Relaxed point defects in NY2S2Ca (P-3m1)

Each is one defect in a periodic cell, named by the atoms that it adds and removes. Nearby atoms may have rearranged, and its site needn't be the most stable one. Unless it was free, the lattice is the bulk crystal's, which may come from another functional.

One N vacancy (Ca9N8S18Y18), relaxed in r2SCAN:
53
Lattice="11.1651 0 0 -5.5826 9.6693 0 22.3303 12.8924 9.5682" pbc="T T T"
N 3.726 0 0
N 7.439 0 0
N -1.863 3.227 0
N 1.863 3.227 0
N 5.583 3.223 0.011
N -3.719 6.442 0
N 3.719 6.442 0
Y 3.726 2.151 1.288
Y 7.439 2.151 1.288
Y 11.165 2.284 1.333
Y 1.85 5.378 1.283
Y 5.583 5.367 1.288
Y 9.315 5.378 1.283
Y 3.604 8.527 1.333
Y 7.561 8.527 1.333
Y 0 8.582 1.283
S 5.583 7.535 3.047
S 3.734 10.737 3.047
S 7.431 10.737 3.047
S 7.447 4.299 3.059
S 11.165 4.317 3.074
S 14.883 4.299 3.059
S 9.321 7.511 3.074
S 13.009 7.511 3.074
S 11.165 10.74 3.059
Ca 11.165 6.446 4.784
Ca 14.897 6.446 4.784
Ca 18.598 6.446 4.784
Ca 9.299 9.678 4.784
Ca 13.031 9.678 4.784
Ca 16.748 9.669 4.788
Ca 7.449 12.883 4.784
Ca 11.165 12.892 4.781
Ca 14.882 12.883 4.784
S 16.748 11.822 6.509
S 20.482 11.825 6.521
S 24.179 11.825 6.521
S 22.33 15.027 6.521
S 14.904 15.051 6.494
S 18.592 15.051 6.494
S 16.748 18.245 6.494
S 13.029 18.262 6.509
S 20.466 18.262 6.509
Y 20.352 14.035 8.235
Y 24.309 14.035 8.235
Y 16.748 20.277 8.235
Y 27.913 13.98 8.285
Y 18.597 17.183 8.285
Y 22.33 17.195 8.28
Y 26.063 17.183 8.285
Y 20.473 20.411 8.28
Y 24.187 20.411 8.28
N 22.33 19.339 9.558
